Relaxed surfaces of ThNi5P2 (Immm)

Miller indices refer to the conventional cell with roughly a = 3.7 Å, b = 6.3 Å, c = 8.9 Å. A slab's termination, or an adsorbate's site, needn't be the most stable one. Unless it was free, the lattice is the bulk crystal's, which may come from another functional.

A (103) slab (25 Ni, 10 P and 5 Th atoms), relaxed in PBEsol:
40
Lattice="6.3498 0 0 -3.1749 7.129 0 0 0 26.1605" pbc="T T F"
P 3.175 1.534 7.807
Ni 2.001 3.397 8.516
Ni 4.349 3.397 8.516
Th 0 5.772 8.471
Ni 3.175 5.937 8.517
Ni 1.242 0.958 8.712
Ni 5.108 0.958 8.712
P 0 2.862 8.972
P 3.175 4.532 10.076
Ni -1.961 6.453 10.682
Ni 1.961 6.453 10.682
Th 3.175 1.613 10.787
Ni 0 1.701 10.817
Ni -1.206 3.926 10.892
Ni 1.206 3.926 10.892
P 0 5.853 11.393
P 0 0.291 12.419
Ni 1.207 2.238 12.999
Ni 5.143 2.238 12.999
Ni 0 4.529 13.08
Th 3.175 4.529 13.08
Ni -1.207 6.82 13.162
Ni 1.207 6.82 13.162
P 3.175 1.637 13.741
P 0 3.205 14.768
Ni 3.175 0.228 15.344
Ni -1.206 5.132 15.269
Ni 1.206 5.132 15.269
Th 0 0.316 15.373
Ni 1.961 2.605 15.478
Ni 4.389 2.605 15.478
P 3.175 4.526 16.085
P 0 6.196 17.188
Ni 1.933 0.971 17.449
Ni 4.417 0.971 17.449
Ni 3.175 3.121 17.643
Ni -2.001 5.661 17.645
Ni 2.001 5.661 17.645
Th 0 3.286 17.689
P 0 0.395 18.353

A (110) slab (40 Ni, 16 P and 8 Th atoms), relaxed in PBEsol:
64
Lattice="7.3601 0 0 0 8.8671 0 0 0 28.4635" pbc="T T F"
Th 0.402 0 8.111
Ni 4.668 1.198 8.698
Ni 0.926 3.19 8.693
Ni 0.926 5.677 8.693
Ni 4.668 7.669 8.698
P 2.752 2.175 9.253
P 6.402 2.303 9.312
P 6.402 6.564 9.312
P 2.752 6.692 9.253
Ni 2.675 0 9.558
Ni 6.358 4.434 9.651
Ni 0.728 1.316 10.433
Ni 4.433 3.04 10.416
Ni 4.433 5.827 10.416
Ni 0.728 7.551 10.433
Th 5.516 0 11.044
Th 1.876 4.434 10.987
Ni 2.818 1.395 11.626
Ni 2.818 7.472 11.626
Ni 6.514 3.028 11.659
Ni 6.514 5.839 11.659
Ni 0.86 0 12.626
P 0.874 2.146 12.65
P 4.528 2.3 12.623
Ni 4.576 4.434 12.606
P 4.528 6.567 12.623
P 0.874 6.721 12.65
Ni 6.227 1.342 13.629
Ni 2.572 3.095 13.623
Ni 2.572 5.772 13.623
Ni 6.227 7.525 13.629
Th 3.583 0 14.228
Th 7.289 4.434 14.236
Ni 0.94 1.338 14.84
Ni 4.646 3.092 14.835
Ni 4.646 5.775 14.835
Ni 0.94 7.529 14.84
P 6.344 2.134 15.841
P 2.638 2.287 15.814
Ni 2.652 4.434 15.838
P 2.638 6.58 15.814
P 6.344 6.733 15.841
Ni 6.296 0 15.857
Ni 4.359 1.405 16.804
Ni 0.694 3.039 16.837
Ni 0.694 5.829 16.837
Ni 4.359 7.462 16.804
Th 5.356 4.434 17.42
Th 1.636 0 17.476
Ni 6.439 1.393 18.048
Ni 2.784 3.117 18.03
Ni 2.784 5.75 18.03
Ni 6.439 7.474 18.048
Ni 4.514 0 18.812
Ni 0.838 4.434 18.905
P 4.47 2.13 19.151
P 0.76 2.258 19.21
P 0.76 6.609 19.21
P 4.47 6.737 19.151
Ni 2.586 1.243 19.77
Ni 6.205 3.236 19.766
Ni 6.205 5.631 19.766
Ni 2.586 7.624 19.77
Th 3.11 4.434 20.353

A (121) slab (25 Ni, 10 P and 5 Th atoms), relaxed in PBEsol:
40
Lattice="5.7619 0 0 -0.1409 7.8027 0 0 0 26.2172" pbc="T T F"
P 3.342 0.03 7.913
Ni 3.728 5.637 8.135
Ni 1.533 1.289 8.521
Th 4.672 2.544 8.48
Ni 1.827 4.095 8.598
Ni 1.574 6.614 8.636
P -0.047 5.261 8.895
Ni 5.075 7.594 9.087
P 2.198 2.617 10.127
Ni 2.895 0.36 10.23
Ni 0.279 3.969 10.685
Ni 0.519 1.448 10.813
Th 3.37 5.266 10.788
Ni 0.587 6.597 10.889
P 4.698 0.126 11.359
Ni 3.994 2.423 11.376
Ni 1.647 3.026 12.447
P 1.001 5.259 12.56
Th 2.297 0.121 13.109
Ni 5.107 4.022 13.109
Ni 4.9 6.597 13.054
Ni 5.314 1.447 13.163
P 3.451 2.785 13.657
Ni 2.805 5.018 13.771
Ni 0.458 5.621 14.841
P 5.658 0.115 14.859
Ni 3.866 1.447 15.328
Th 1.082 2.778 15.429
Ni 3.933 6.596 15.404
Ni 4.174 4.075 15.532
Ni 1.557 7.684 15.987
P 2.255 5.427 16.09
Ni 5.139 0.45 17.13
P 4.5 2.783 17.323
Ni 2.879 1.43 17.581
Ni 2.626 3.949 17.619
Th 5.543 5.5 17.737
Ni 2.92 6.755 17.697
Ni 0.725 2.407 18.082
P 1.252 0.212 18.304

A (101) slab (15 Ni, 6 P and 3 Th atoms), relaxed in PBEsol:
24
Lattice="5.7619 0 0 -2.2631 5.2988 0 0 0 24.8677" pbc="T T F"
Ni 1.449 1.377 8.096
Ni 2.802 3.425 8.096
P -1.103 4.533 8.051
Th 4.557 0.796 8.89
Ni 0.47 3.494 9.088
P 2.171 2.371 9.886
Ni 1.877 0.209 10.261
Ni 4.043 3.49 10.261
Ni 0.31 2.144 11.241
Ni 1.649 4.172 11.241
P 5.721 0.027 11.574
Th 3.358 1.587 12.434
Ni -0.655 4.237 12.434
P 0.995 3.148 13.293
Ni 0.644 1.031 13.626
Ni 2.804 4.302 13.626
Ni -0.923 2.965 14.607
Ni 0.409 4.983 14.607
P 4.545 0.804 14.982
Ni -1.779 4.979 15.779
Th 2.159 2.379 15.978
Ni -0.495 1.798 16.772
P -0.206 3.941 16.817
Ni 1.651 5.048 16.772
